Relaxed crystal structures

MgSi (P21/m), relaxed in r2SCAN:
{"group": "P2_1/m", "cell": {"a": 5.167, "b": 3.609, "c": 12.274, "beta": 97.36}, "sites": [["Mg", "2e", 0.0384, 0.25, 0.2777], ["Mg", "2e", 0.2524, 0.25, 0.9437], ["Mg", "2e", 0.425, 0.25, 0.6111], ["Si", "2e", 0.5209, 0.25, 0.2092], ["Si", "2e", 0.7336, 0.25, 0.8738], ["Si", "2e", 0.8959, 0.25, 0.5389]]}

BePo (R3m), no spin, relaxed in r2SCAN:
{"group": "R3m", "cell": {"a": 16.63, "c": 20.322}, "sites": [["Be", "3a", 0, 0, 0], ["Be", "3a", 0, 0, 0.2614], ["Be", "9b", 0.083, 0.917, 0.4289], ["Be", "9b", 0.0831, 0.9169, 0.926], ["Be", "9b", 0.1663, 0.8337, 0.5946], ["Be", "9b", 0.1734, 0.8266, 0.0967], ["Be", "9b", 0.2479, 0.7521, 0.762], ["Be", "9b", 0.2496, 0.7504, 0.2651], ["Be", "18c", 0.0831, 0.4156, 0.927], ["Be", "18c", 0.0885, 0.4178, 0.4257], ["Po", "3a", 0, 0, 0.3864], ["Po", "3a", 0, 0, 0.8782], ["Po", "9b", 0.083, 0.917, 0.5537], ["Po", "9b", 0.0836, 0.9164, 0.0533], ["Po", "9b", 0.1656, 0.8344, 0.7195], ["Po", "9b", 0.1666, 0.8334, 0.2196], ["Po", "9b", 0.25, 0.75, 0.8862], ["Po", "9b", 0.2528, 0.7472, 0.3878], ["Po", "18c", 0.0011, 0.2504, 0.3855], ["Po", "18c", 0.0841, 0.4167, 0.5521]]}
